Relaxed structures from a DFT study of these cases:
- tetrakis(dimethylamido)hafnium adsorbed on a full inhibitor layer of butanethiol (bound by BuSH + OH* → C4H9S* + H2O; 3.1 per nm²) on amorphous Ta2O5 with 4.7 OH per nm²
- the reaction O-H* + Hf(NMe2)4 → O-Hf(NMe2)3* + HNMe2 (Hf(NMe2)4 = tetrakis(dimethylamido)hafnium) at a full inhibitor layer of butanethiol (bound by BuSH + OH* → C4H9S* + H2O; 3.1 per nm²) on amorphous Ta2O5 with 4.7 OH per nm²
- the reaction [C4H9S]* + Hf(NMe2)4 → NMe2* + [C4H9S]Hf(NMe2)3 (Hf(NMe2)4 = tetrakis(dimethylamido)hafnium) at a full inhibitor layer of butanethiol (bound by BuSH + OH* → C4H9S* + H2O; 3.1 per nm²) on amorphous Ta2O5 with 4.7 OH per nm²
- tetrakis(dimethylamido)hafnium adsorbed on a full inhibitor layer of butanethiol (bound by BuSH + OH* → C4H9S* + H2O; 3.1 per nm²), less one molecule per cell, on amorphous Ta2O5 with 4.7 OH per nm²
- the reaction O-H* + Hf(NMe2)4 → O-Hf(NMe2)3* + HNMe2 (Hf(NMe2)4 = tetrakis(dimethylamido)hafnium) at a full inhibitor layer of butanethiol (bound by BuSH + OH* → C4H9S* + H2O; 3.1 per nm²), less one molecule per cell, on amorphous Ta2O5 with 4.7 OH per nm²
- the reaction [C4H9S]* + Hf(NMe2)4 → NMe2* + [C4H9S]Hf(NMe2)3 (Hf(NMe2)4 = tetrakis(dimethylamido)hafnium) at a full inhibitor layer of butanethiol (bound by BuSH + OH* → C4H9S* + H2O; 3.1 per nm²), less one molecule per cell, on amorphous Ta2O5 with 4.7 OH per nm²

They can include metastable forms and reference structures, such as a clean host or a free molecule. Learned potentials proposed many of the starting structures, and made any amorphous part.

A slab (C24H68HfN4O62S4Ta24), relaxed in r2SCAN+rVV10 with the first 49 atoms held:
187
Lattice="11.1278 0 0 -0.443 11.4116 0 0 0 32.5" pbc="T T F"
H 3.724 9.519 6
H 2.882 7.387 6.176
O 2.842 9.295 6.318
O 2.924 6.495 6.567
H 0.595 9.244 6.573
H 1.854 0.684 7.546
O 0.745 9.534 7.479
H 6.773 5.905 7.679
O 9.882 7.999 7.74
O 7.698 6.181 7.752
O 4.599 10.291 7.785
O 2.536 0.328 8.125
O 4.84 5.154 8.054
Ta 2.679 9.712 8.248
Ta 3.183 6.081 8.387
O 7.596 0.341 8.471
O 9.711 10.951 8.577
H 5.228 4.593 8.747
O 1.61 5.16 8.701
O 10.525 2.332 8.774
O 10.202 5.142 8.752
Ta 9.133 6.652 8.841
O 3.209 7.957 8.753
Ta 5.841 0.005 9.033
O 1.934 2.64 8.963
Ta 10.502 9.309 9.037
O 4.866 1.625 9.154
Ta 9.224 1.087 9.33
Ta 0.371 3.85 9.551
O 7.918 2.576 9.663
O 1.227 9.525 9.707
Ta 3.028 1.444 9.814
O 8.508 8.423 9.819
O 3.427 10.754 9.916
O -0.254 7.551 10.129
O 3.652 5.793 10.381
O 8.093 5.995 10.474
O 5.946 4.169 10.618
O 5.814 10.594 10.649
Ta 7.89 4.029 10.814
O 9.86 3.814 10.904
O 9.649 0.663 11.041
O 5.704 8.032 10.97
O 10.435 9.963 11.014
O 1.763 1.004 11.234
O 3.557 2.826 11.165
O 1.224 3.877 11.188
Ta 7.494 7.897 11.373
O 2.809 8.551 11.393
Ta 4.326 4.609 11.558
Ta 0.804 8.428 11.556
Ta 4.366 9.514 11.55
Ta -0.219 11.401 12.229
O 1.31 6.797 12.481
O 7.638 9.398 12.509
O 3.788 11.168 12.488
O -0.068 2.029 12.6
O 7.984 3.46 12.571
Ta 1.926 2.737 12.701
O 10.209 8.05 12.686
O 1.009 9.983 12.711
O 2.892 4.624 12.934
O 5.354 5.511 12.913
Ta 9.957 3.558 13.042
O 9.907 5.39 13.012
O 7.662 6.8 13.013
O 4.827 8.943 13.292
O 3.591 2.295 13.571
O 9.715 10.982 13.669
O 1.64 0.882 13.771
O 0.773 3.942 13.863
Ta 3.502 0.401 14.038
Ta 1.726 5.812 14.069
Ta 9.613 7.012 14.076
Ta 8.143 10.178 14.208
O 7.502 0.315 14.303
Ta 6.468 5.899 14.377
O 2.922 7.248 14.573
O 9.3 3.212 14.814
O 0.126 6.618 14.904
O 8.648 8.456 14.943
O 3.043 10.116 14.987
Ta 4.139 8.564 15.058
O 6.333 4.217 15.219
O 8.327 5.714 15.231
O 4.958 0.893 15.266
O 5.573 7.145 15.369
O 6.02 9.749 15.491
H 3.304 2.732 15.691
H 1.555 2.88 15.901
Ta 6.605 0.504 16.046
Ta 8.051 3.874 16.103
S 2.74 4.965 16.195
C 2.524 3.152 16.322
H 10.938 4.797 16.293
H 6.324 9.253 16.264
O 7.337 2.182 16.593
H 10.774 2.302 16.593
S 8.51 10.849 16.693
H 3.173 0.596 17.055
H 7.81 8.57 17.102
H 1.453 0.833 17.319
C 10.563 4.87 17.315
H 10.082 5.85 17.427
S 3.62 8.843 17.469
C 10.351 2.494 17.585
N 9.617 3.773 17.621
H 10.255 8.64 17.56
C 2.444 1.069 17.725
C 2.676 2.578 17.717
C 8.234 9.361 17.728
O 5.492 11.287 17.695
H 9.686 1.666 17.818
H 4.867 10.521 17.788
H 4.869 4.476 18.005
H 0.304 4.824 17.974
H 3.687 2.766 18.08
S 7.128 5.227 18.09
H 0.032 2.515 18.32
C 9.522 8.845 18.349
H 1.996 3.073 18.419
H 5.385 7.486 18.433
H 3.812 6.688 18.473
H 7.512 9.649 18.497
H 5.933 3.179 18.579
C 4.324 7.636 18.649
C 5.687 4.237 18.687
H 9.289 7.882 18.821
H 7.977 1.509 18.894
H 10.49 10.686 18.914
C 2.601 0.463 19.112
H 2.095 10.787 19.074
C 10.13 9.77 19.395
H 3.574 0.727 19.537
H 0.894 8.724 19.451
H 1.828 0.828 19.793
Hf 9.003 4.238 19.777
H 4.595 10.213 19.825
H 7.259 7.08 19.873
C 7.798 1.426 19.968
H 1.658 4.991 19.958
H 0.261 6.077 19.98
H 6.735 1.174 20.088
C 5.349 4.571 20.131
C 4.109 8.13 20.078
C 0.134 9.087 20.149
H 9.348 10.076 20.101
H 3.461 3.526 20.179
H 4.925 5.575 20.179
H 3.041 8.313 20.24
H 5.964 9.204 20.249
H 8.382 0.571 20.341
N 10.932 4.077 20.458
C 0.708 5.209 20.473
C 4.9 9.376 20.455
H 4.821 2.576 20.734
N 8.134 2.653 20.664
H 6.265 4.594 20.731
H -0.243 8.227 20.71
H 1.358 2.691 20.827
C 4.381 3.58 20.766
H 4.386 7.324 20.767
C 7.719 7.028 20.859
H 0.621 9.763 20.854
N 8.592 5.878 20.981
H 8.267 7.968 21.034
H 10.845 2.087 21.127
C 0.361 2.966 21.2
H 0.96 5.511 21.502
H 6.909 6.995 21.606
C 4.713 9.759 21.916
C 7.805 2.557 22.072
H 3.659 9.954 22.134
H 6.738 2.332 22.216
C 4.047 3.961 22.201
H 3.553 4.936 22.239
H 5.277 10.66 22.168
H 0.484 3.212 22.268
C 9.189 5.912 22.31
H 9.852 5.062 22.474
H 9.773 6.832 22.466
H 8.376 1.753 22.559
H 8.023 3.492 22.591
H 5.046 8.959 22.582
H 3.379 3.233 22.665
H 4.952 4.026 22.811
H 8.413 5.896 23.092

A slab (C14H41NO62S3Ta24), relaxed in r2SCAN+rVV10 with the first 49 atoms held:
145
Lattice="11.1278 0 0 -0.443 11.4116 0 0 0 32.5" pbc="T T F"
H 3.724 9.519 6
H 2.882 7.387 6.176
O 2.842 9.295 6.318
O 2.924 6.495 6.567
H 0.595 9.244 6.573
H 1.854 0.684 7.546
O 0.745 9.534 7.479
H 6.773 5.905 7.679
O 9.882 7.999 7.74
O 7.698 6.181 7.752
O 4.599 10.291 7.785
O 2.536 0.328 8.125
O 4.84 5.154 8.054
Ta 2.679 9.712 8.248
Ta 3.183 6.081 8.387
O 7.596 0.341 8.471
O 9.711 10.951 8.577
H 5.228 4.593 8.747
O 1.61 5.16 8.701
O 10.525 2.332 8.774
O 10.202 5.142 8.752
Ta 9.133 6.652 8.841
O 3.209 7.957 8.753
Ta 5.841 0.005 9.033
O 1.934 2.64 8.963
Ta 10.502 9.309 9.037
O 4.866 1.625 9.154
Ta 9.224 1.087 9.33
Ta 0.371 3.85 9.551
O 7.918 2.576 9.663
O 1.227 9.525 9.707
Ta 3.028 1.444 9.814
O 8.508 8.423 9.819
O 3.427 10.754 9.916
O -0.254 7.551 10.129
O 3.652 5.793 10.381
O 8.093 5.995 10.474
O 5.946 4.169 10.618
O 5.814 10.594 10.649
Ta 7.89 4.029 10.814
O 9.86 3.814 10.904
O 9.649 0.663 11.041
O 5.704 8.032 10.97
O 10.435 9.963 11.014
O 1.763 1.004 11.234
O 3.557 2.826 11.165
O 1.224 3.877 11.188
Ta 7.494 7.897 11.373
O 2.809 8.551 11.393
Ta 4.317 4.608 11.557
Ta 0.803 8.425 11.561
Ta 4.366 9.516 11.554
Ta -0.223 11.392 12.237
O 1.308 6.806 12.5
O 7.641 9.393 12.511
O 3.791 11.164 12.514
O -0.042 2.024 12.578
O 7.997 3.5 12.585
Ta 1.947 2.721 12.706
O 10.214 8.053 12.698
O 1.009 9.978 12.717
O 2.894 4.619 12.935
O 5.359 5.501 12.9
Ta 10.001 3.564 12.996
O 9.954 5.394 13.018
O 7.681 6.801 12.998
O 4.84 8.944 13.292
O 3.595 2.291 13.617
O 9.689 10.987 13.647
O 1.649 0.874 13.777
O 0.791 3.917 13.871
Ta 3.509 0.393 14.069
Ta 1.692 5.792 14.086
Ta 9.615 7.021 14.09
Ta 8.115 10.183 14.218
O 7.459 0.309 14.289
Ta 6.473 5.911 14.347
O 2.922 7.236 14.567
O 9.371 3.082 14.762
O 0.104 6.596 14.945
O 8.652 8.464 14.967
Ta 4.126 8.553 15.045
O 3.033 10.098 15.035
O 8.32 5.692 15.166
O 4.927 0.863 15.334
O 6.314 4.284 15.303
O 5.609 7.171 15.324
O 6.104 9.739 15.478
H 2.745 2.679 15.759
Ta 8.082 3.791 15.926
Ta 6.608 0.477 16.069
S 2.69 5.029 16.204
H 6.373 9.203 16.237
O 7.311 2.159 16.558
H 1.256 3.112 16.607
C 2.336 3.276 16.576
S 8.607 11.004 16.639
H 8.016 8.75 17.231
H 3.241 0.791 17.402
S 3.882 8.607 17.502
N 8.962 4.37 17.559
H 4.74 6.364 17.586
H 8.448 6.399 17.612
H 10.459 8.869 17.586
H 9.759 2.41 17.682
O 5.589 11.21 17.731
H 4.081 3.104 17.801
C 8.44 9.59 17.788
C 3.01 2.878 17.879
H 5.038 10.406 17.885
C 2.834 1.401 18.217
C 9.762 3.354 18.237
C 9.041 5.678 18.175
H 10.082 6.022 18.184
H 1.766 1.16 18.281
H 10.799 3.695 18.328
C 4.825 7.22 18.253
H 5.877 7.517 18.322
C 9.773 9.169 18.387
H 7.736 9.903 18.563
H 2.624 3.497 18.698
H 10.64 11.113 18.67
H 9.588 8.274 18.993
H 9.362 3.149 19.237
H 8.675 5.651 19.208
H 1.321 9.444 19.153
C 10.427 10.223 19.269
C 3.535 1.03 19.518
H 4.591 1.306 19.475
H 3.22 6.593 19.522
C 4.271 6.884 19.629
H 3.043 11.368 19.705
C 0.581 9.709 19.912
H 4.805 5.997 19.994
H 9.715 10.533 20.043
H 3.855 8.886 20.286
H 3.082 1.546 20.369
H 0.385 8.815 20.511
C 4.398 8.008 20.649
H 1.026 10.458 20.569
H 5.451 8.308 20.725
H 2.813 7.338 21.964
C 3.87 7.612 22.02
H 4.412 6.751 22.42
H 3.963 8.428 22.738

A molecule (C10H27HfN3S), relaxed in r2SCAN+rVV10:
42
C10H27HfN3S
C -3.736 2.466 0.279
C -2.829 2.099 -0.887
C -2.628 0.595 -1.013
C -1.753 0.178 -2.187
S -0.016 0.788 -2.113
H -4.729 2.025 0.162
H -3.327 2.099 1.224
H -3.86 3.546 0.368
H -1.853 2.577 -0.772
H -3.25 2.483 -1.822
H -2.2 0.215 -0.077
H -3.606 0.109 -1.131
H -2.161 0.58 -3.117
H -1.736 -0.908 -2.289
Hf 0.997 -0.335 -0.166
C -0.552 -2.831 -0.236
N 0.813 -2.343 -0.238
C 1.779 -3.409 -0.373
H -0.735 -3.525 0.597
H -1.263 -2.002 -0.123
H -0.806 -3.353 -1.169
H 2.794 -3.008 -0.366
H 1.639 -3.969 -1.309
H 1.697 -4.131 0.453
C 3.756 1.036 0.649
N 2.925 0.225 -0.21
C 3.63 -0.262 -1.382
H 3.186 1.379 1.514
H 4.142 1.918 0.12
H 4.623 0.471 1.019
H 2.962 -0.857 -2.019
H 4.007 0.563 -2.001
H 4.483 -0.901 -1.11
C 0.104 1.759 1.714
N 0.122 0.319 1.531
C -0.584 -0.375 2.583
H 0.615 2.264 0.886
H -0.923 2.152 1.746
H 0.604 2.055 2.647
H -0.544 -1.454 2.422
H -0.145 -0.166 3.568
H -1.641 -0.073 2.629

A slab (C20H60HfN4O63S3Ta24), relaxed in r2SCAN+rVV10 with the first 49 atoms held:
175
Lattice="11.1278 0 0 -0.443 11.4116 0 0 0 30" pbc="T T F"
H 3.724 9.519 6
H 2.882 7.387 6.176
O 2.842 9.295 6.318
O 2.924 6.495 6.567
H 0.595 9.244 6.573
H 1.854 0.684 7.546
O 0.745 9.534 7.479
H 6.773 5.905 7.679
O 9.882 7.999 7.74
O 7.698 6.181 7.752
O 4.599 10.291 7.785
O 2.536 0.328 8.125
O 4.84 5.154 8.054
Ta 2.679 9.712 8.248
Ta 3.183 6.081 8.387
O 7.596 0.341 8.471
O 9.711 10.951 8.577
H 5.228 4.593 8.747
O 1.61 5.16 8.701
O 10.525 2.332 8.774
O 10.202 5.142 8.752
Ta 9.133 6.652 8.841
O 3.209 7.957 8.753
Ta 5.841 0.005 9.033
O 1.934 2.64 8.963
Ta 10.502 9.309 9.037
O 4.866 1.625 9.154
Ta 9.224 1.087 9.33
Ta 0.371 3.85 9.551
O 7.918 2.576 9.663
O 1.227 9.525 9.707
Ta 3.028 1.444 9.814
O 8.508 8.423 9.819
O 3.427 10.754 9.916
O -0.254 7.551 10.129
O 3.652 5.793 10.381
O 8.093 5.995 10.474
O 5.946 4.169 10.618
O 5.814 10.594 10.649
Ta 7.89 4.029 10.814
O 9.86 3.814 10.904
O 9.649 0.663 11.041
O 5.704 8.032 10.97
O 10.435 9.963 11.014
O 1.763 1.004 11.234
O 3.557 2.826 11.165
O 1.224 3.877 11.188
Ta 7.494 7.897 11.373
O 2.809 8.551 11.393
Ta 4.317 4.61 11.554
Ta 0.803 8.423 11.562
Ta 4.367 9.513 11.564
Ta -0.219 11.397 12.231
O 1.305 6.812 12.499
O 7.654 9.399 12.49
O 3.782 11.159 12.534
O -0.038 2.027 12.582
O 7.996 3.505 12.586
Ta 1.952 2.721 12.71
O 10.206 8.062 12.698
O 1.006 9.979 12.719
O 2.913 4.611 12.946
O 5.366 5.524 12.876
Ta 10.01 3.586 12.992
O 9.927 5.415 13.02
O 7.688 6.82 13.016
O 4.825 8.924 13.293
O 3.588 2.278 13.654
O 9.7 11.016 13.663
O 1.643 0.869 13.781
O 0.781 3.944 13.823
Ta 3.498 0.383 14.089
Ta 1.71 5.805 14.097
Ta 9.612 7.044 14.098
O 7.348 0.244 14.168
Ta 8.121 10.2 14.186
Ta 6.49 5.891 14.323
O 2.991 7.154 14.593
O 9.398 3.146 14.779
O 0.111 6.629 14.912
O 8.68 8.52 14.982
O 3.022 10.059 15.04
Ta 4.143 8.545 15.072
O 6.309 4.213 15.219
O 8.328 5.678 15.197
O 5.621 7.121 15.305
O 4.922 0.805 15.38
O 6.045 9.671 15.455
H 0.928 3.11 15.864
Ta 8.036 3.781 15.906
Ta 6.641 0.413 15.996
O 8.19 10.966 16.147
H 6.374 9.161 16.208
S 2.459 4.941 16.264
H 1.21 0.745 16.487
O 7.365 2.103 16.475
H 3.216 2.226 16.622
C 1.475 3.474 16.732
H 8.482 10.419 16.886
C 2.361 2.375 17.292
H 0.015 6.38 17.382
H 0.594 8.057 17.396
C 1.598 1.067 17.463
H 0.735 3.796 17.472
H 4.551 6.16 17.499
S 3.995 8.499 17.538
H 2.946 11.263 17.508
H 8.784 7.366 17.627
H 9.481 8.983 17.732
O 5.792 11.144 17.715
H 5.273 10.341 17.937
H 5.943 7.13 18.009
C 0.307 7.21 18.038
H 0.715 1.238 18.087
H 9.352 1.599 18.091
S 8.633 4.514 18.07
C 4.865 6.992 18.13
H 1.513 10.42 18.081
C 2.019 11.387 18.073
H 2.789 2.689 18.252
C 9.227 8.088 18.333
H 1.228 6.909 18.558
H 7.268 2.733 18.984
N 10.396 7.571 18.983
H 2.739 0.222 19.102
C 9.307 1.989 19.114
H 8.463 8.371 19.063
H 9.919 10.837 19.134
C 8.274 3.095 19.198
H 10.292 2.413 19.33
H 4.618 4.574 19.425
H 1.701 4.958 19.548
C 4.517 6.711 19.581
H 3.428 6.72 19.711
H 8.077 0.358 19.79
H 0.896 3.405 19.776
H 6.149 5.328 19.817
C 5.075 5.364 20.032
C 9.013 0.846 20.084
H 1.095 9.581 20.123
C 9.709 11.246 20.127
H 8.275 3.545 20.195
H 4.906 7.513 20.221
C 1.266 4.298 20.305
H 11.075 0.299 20.484
H 2.769 9.213 20.555
H 8.338 6.042 20.659
H 9.483 10.404 20.786
Hf 10.848 6.949 20.865
C 1.744 9.294 20.95
H 2.083 3.956 20.96
H 8.85 1.253 21.088
N 0.219 4.957 21.055
H 7.263 7.271 21.327
C 4.827 5.097 21.509
N 1.293 8.049 21.536
H 10.396 3.139 21.593
C 8.099 6.6 21.579
H 3.759 5.13 21.735
H 1.739 10.112 21.686
H 5.203 4.118 21.812
C 10.793 4.06 22.049
H 5.312 5.852 22.132
N 9.26 7.325 22.052
H 7.729 5.87 22.315
H 3.186 7.535 22.331
H 9.98 4.539 22.601
C 2.135 7.64 22.64
H 0.426 3.743 22.781
H 1.81 6.675 23.039
H 8.205 8.873 23.025
C 8.99 8.127 23.22
H 2.109 8.371 23.461
H 9.892 8.657 23.527
H 8.647 7.512 24.066

A slab (C20H60HfN4O63S3Ta24), relaxed in r2SCAN+rVV10 with the first 49 atoms held:
175
Lattice="11.1278 0 0 -0.443 11.4116 0 0 0 30" pbc="T T F"
H 3.724 9.519 6
H 2.882 7.387 6.176
O 2.842 9.295 6.318
O 2.924 6.495 6.567
H 0.595 9.244 6.573
H 1.854 0.684 7.546
O 0.745 9.534 7.479
H 6.773 5.905 7.679
O 9.882 7.999 7.74
O 7.698 6.181 7.752
O 4.599 10.291 7.785
O 2.536 0.328 8.125
O 4.84 5.154 8.054
Ta 2.679 9.712 8.248
Ta 3.183 6.081 8.387
O 7.596 0.341 8.471
O 9.711 10.951 8.577
H 5.228 4.593 8.747
O 1.61 5.16 8.701
O 10.525 2.332 8.774
O 10.202 5.142 8.752
Ta 9.133 6.652 8.841
O 3.209 7.957 8.753
Ta 5.841 0.005 9.033
O 1.934 2.64 8.963
Ta 10.502 9.309 9.037
O 4.866 1.625 9.154
Ta 9.224 1.087 9.33
Ta 0.371 3.85 9.551
O 7.918 2.576 9.663
O 1.227 9.525 9.707
Ta 3.028 1.444 9.814
O 8.508 8.423 9.819
O 3.427 10.754 9.916
O -0.254 7.551 10.129
O 3.652 5.793 10.381
O 8.093 5.995 10.474
O 5.946 4.169 10.618
O 5.814 10.594 10.649
Ta 7.89 4.029 10.814
O 9.86 3.814 10.904
O 9.649 0.663 11.041
O 5.704 8.032 10.97
O 10.435 9.963 11.014
O 1.763 1.004 11.234
O 3.557 2.826 11.165
O 1.224 3.877 11.188
Ta 7.494 7.897 11.373
O 2.809 8.551 11.393
Ta 4.316 4.61 11.553
Ta 0.805 8.422 11.561
Ta 4.366 9.515 11.565
Ta -0.218 11.394 12.232
O 1.308 6.807 12.494
O 7.649 9.4 12.49
O 3.786 11.165 12.54
O -0.035 2.028 12.585
O 8.001 3.509 12.589
Ta 1.953 2.72 12.708
O 10.212 8.058 12.702
O 1.004 9.975 12.72
O 2.908 4.614 12.937
O 5.367 5.522 12.871
Ta 10.013 3.583 12.995
O 9.946 5.412 13.024
O 7.695 6.815 13.011
O 4.816 8.928 13.295
O 3.591 2.288 13.656
O 9.694 11.016 13.659
O 1.652 0.864 13.778
O 0.792 3.931 13.85
Ta 3.507 0.394 14.095
Ta 1.702 5.799 14.092
Ta 9.617 7.042 14.102
O 7.344 0.255 14.172
Ta 8.115 10.204 14.185
Ta 6.489 5.894 14.316
O 2.952 7.194 14.589
O 9.394 3.139 14.777
O 0.112 6.621 14.929
O 8.674 8.52 14.969
Ta 4.131 8.551 15.074
O 3.027 10.08 15.06
O 6.304 4.221 15.221
O 8.326 5.678 15.188
O 5.616 7.137 15.279
O 4.919 0.826 15.404
O 6.046 9.682 15.451
H 1.885 2.703 15.739
Ta 8.033 3.78 15.9
Ta 6.64 0.417 16
O 8.197 10.967 16.146
S 2.598 4.965 16.211
H 6.373 9.166 16.201
O 7.37 2.105 16.489
C 1.914 3.326 16.634
H 8.489 10.42 16.884
H 0.881 3.454 16.972
H 2.561 0.626 17.053
H 4.842 6.232 17.3
H 3.819 2.71 17.398
H 8.874 7.394 17.418
H 9.829 8.877 17.425
H -0.043 6.146 17.525
S 4.005 8.475 17.547
H 0.823 7.69 17.604
C 2.767 2.669 17.704
O 5.814 11.13 17.722
H 5.282 10.331 17.928
C 2.379 1.219 17.96
H 9.585 1.715 17.983
S 8.645 4.544 18.044
C 4.918 6.971 18.094
C 9.353 8.13 18.084
H 1.302 1.149 18.152
C 0.292 6.939 18.207
H 5.973 7.234 18.222
H 2.69 3.243 18.636
H 8.564 8.628 18.66
H 7.426 2.662 18.946
H 4.924 4.381 18.853
H 1.035 6.499 18.881
H 10.183 10.921 18.901
H 4.238 0.75 18.962
C 9.505 2.047 19.024
N 10.324 7.526 18.956
C 3.164 0.62 19.118
C 8.408 3.088 19.151
H 3.277 6.199 19.228
H 2.531 10.964 19.225
H 10.467 2.501 19.284
C 4.348 6.381 19.371
H 8.314 0.348 19.583
C 5.047 5.063 19.702
H 6.124 5.236 19.795
C 9.235 0.838 19.918
C 9.95 11.26 19.915
H 1.166 9.342 20.002
H 2.901 1.111 20.06
H 8.398 3.521 20.154
H 4.445 7.085 20.205
H 0.173 0.304 20.32
H 7.738 6.662 20.348
H 6.812 8.157 20.52
H 9.725 10.374 20.514
H 1.258 5.217 20.733
H 0.446 3.646 20.81
H 9.048 1.177 20.944
H 3.453 4.176 20.874
H 2.622 8.816 20.861
C 4.515 4.411 20.97
Hf 10.276 7.232 20.968
C 1.583 9.159 20.994
C 7.422 7.427 21.076
H 5.041 3.48 21.192
C 0.591 4.599 21.344
H 1.624 10.121 21.528
N 10.47 5.283 21.601
N 8.574 8.04 21.703
N 0.784 8.184 21.703
H 4.628 5.075 21.832
H 6.761 6.928 21.802
H 9.409 3.512 22.079
H 7.664 9.897 22.128
H 1.131 4.369 22.276
C 9.62 4.517 22.481
H 8.664 5.023 22.636
C 8.224 9.09 22.626
H 2.381 7.467 22.893
C 1.354 7.854 22.992
H 9.126 9.524 23.061
H 7.592 8.718 23.446
H 10.082 4.364 23.469
H 0.758 7.087 23.495
H 1.4 8.732 23.653

A slab (C20H60HfN4O63S3Ta24), relaxed in r2SCAN+rVV10 with the first 49 atoms held:
175
Lattice="11.1278 0 0 -0.443 11.4116 0 0 0 30" pbc="T T F"
H 3.724 9.519 6
H 2.882 7.387 6.176
O 2.842 9.295 6.318
O 2.924 6.495 6.567
H 0.595 9.244 6.573
H 1.854 0.684 7.546
O 0.745 9.534 7.479
H 6.773 5.905 7.679
O 9.882 7.999 7.74
O 7.698 6.181 7.752
O 4.599 10.291 7.785
O 2.536 0.328 8.125
O 4.84 5.154 8.054
Ta 2.679 9.712 8.248
Ta 3.183 6.081 8.387
O 7.596 0.341 8.471
O 9.711 10.951 8.577
H 5.228 4.593 8.747
O 1.61 5.16 8.701
O 10.525 2.332 8.774
O 10.202 5.142 8.752
Ta 9.133 6.652 8.841
O 3.209 7.957 8.753
Ta 5.841 0.005 9.033
O 1.934 2.64 8.963
Ta 10.502 9.309 9.037
O 4.866 1.625 9.154
Ta 9.224 1.087 9.33
Ta 0.371 3.85 9.551
O 7.918 2.576 9.663
O 1.227 9.525 9.707
Ta 3.028 1.444 9.814
O 8.508 8.423 9.819
O 3.427 10.754 9.916
O -0.254 7.551 10.129
O 3.652 5.793 10.381
O 8.093 5.995 10.474
O 5.946 4.169 10.618
O 5.814 10.594 10.649
Ta 7.89 4.029 10.814
O 9.86 3.814 10.904
O 9.649 0.663 11.041
O 5.704 8.032 10.97
O 10.435 9.963 11.014
O 1.763 1.004 11.234
O 3.557 2.826 11.165
O 1.224 3.877 11.188
Ta 7.494 7.897 11.373
O 2.809 8.551 11.393
Ta 4.318 4.613 11.555
Ta 0.805 8.423 11.561
Ta 4.366 9.515 11.565
Ta -0.218 11.396 12.233
O 1.308 6.808 12.497
O 7.654 9.399 12.491
O 3.791 11.163 12.54
O -0.036 2.026 12.585
O 7.999 3.503 12.586
Ta 1.955 2.72 12.704
O 10.216 8.058 12.71
O 1.005 9.976 12.718
O 2.904 4.614 12.929
O 5.361 5.534 12.874
Ta 10.012 3.584 12.993
O 9.929 5.415 13.021
O 7.685 6.823 13.019
O 4.821 8.922 13.295
O 3.591 2.29 13.659
O 9.698 11.015 13.661
O 1.655 0.863 13.773
O 0.782 3.942 13.827
Ta 3.513 0.395 14.097
Ta 1.703 5.799 14.093
Ta 9.616 7.038 14.106
O 7.352 0.251 14.175
Ta 8.12 10.201 14.188
Ta 6.48 5.899 14.326
O 2.958 7.181 14.6
O 9.396 3.15 14.778
O 0.107 6.602 14.941
O 8.684 8.519 14.984
O 3.024 10.073 15.042
Ta 4.133 8.548 15.071
O 6.309 4.206 15.197
O 8.316 5.684 15.187
O 5.602 7.12 15.318
O 4.931 0.817 15.4
O 6.048 9.675 15.459
H 1.639 2.729 15.63
Ta 8.029 3.782 15.9
Ta 6.654 0.418 16.008
O 8.202 10.968 16.145
S 2.616 4.878 16.169
H 6.382 9.163 16.21
O 7.381 2.108 16.507
C 1.804 3.286 16.551
H 2.06 0.514 16.743
H 8.483 10.412 16.882
H 0.814 3.5 16.967
H 3.655 2.37 17.138
H 10.715 8.006 17.113
C 2.629 2.453 17.512
S 3.954 8.546 17.54
H 8.287 7.916 17.599
C 2.032 1.063 17.696
H 4.452 6.208 17.68
O 5.818 11.137 17.726
H 10.7 9.647 17.792
H 0.967 1.152 17.945
H 5.919 7.17 17.898
H 5.283 10.335 17.922
S 8.608 4.635 18.021
C -0.327 8.576 18.048
H 9.576 1.782 18.221
C 4.865 7.085 18.177
H 0.382 5.714 18.399
H 0.697 8.429 18.411
H 3.82 0.186 18.536
H 2.694 2.955 18.482
H 8.235 9.453 18.513
C 8.475 8.371 18.586
H 5.188 4.321 18.688
C 2.756 0.266 18.767
H 1.914 10.667 18.861
H 7.4 2.783 18.992
H 2.027 5.56 19.026
N 9.826 8.148 19.028
C 9.482 2.233 19.216
C 8.359 3.251 19.212
H 0.9 4.206 19.163
C 0.975 5.302 19.217
H 7.756 7.941 19.289
H 10.432 2.736 19.428
H 10.131 11.074 19.387
H 2.665 0.759 19.739
C 4.718 6.99 19.686
C 4.99 4.445 19.755
H 3.913 4.336 19.902
H 3.655 6.916 19.941
H 8.313 0.604 19.995
H 6.545 5.907 20.076
H 5.08 7.917 20.145
H 8.284 3.751 20.181
C 10.399 0.162 20.343
C 9.235 1.138 20.252
H 5.48 3.623 20.282
C 5.471 5.795 20.274
N 0.514 5.793 20.496
H 1.828 8.754 20.479
H 0.196 0.68 20.613
Hf 10.39 7.352 20.826
H 9.785 10.793 21.087
H 9.063 1.6 21.231
H 5.354 5.823 21.362
H 1.585 10.265 21.363
H 2.34 5.446 21.523
C 1.597 9.17 21.466
H 1.158 4.13 21.635
C 1.264 5.226 21.598
H 8.199 8.785 21.722
N 8.803 6.778 21.943
H 6.861 7.644 21.883
N 0.341 8.657 21.972
H 2.439 8.91 22.128
C 7.881 7.861 22.227
H 7.489 5.168 22.349
H 9.22 4.791 22.431
H 0.914 5.626 22.555
C 8.474 5.559 22.644
H 7.83 8.086 23.303
C 0.037 9.195 23.276
H -0.063 10.293 23.257
H 8.447 5.714 23.733
H 10.228 8.781 23.658
H 0.827 8.961 24.007
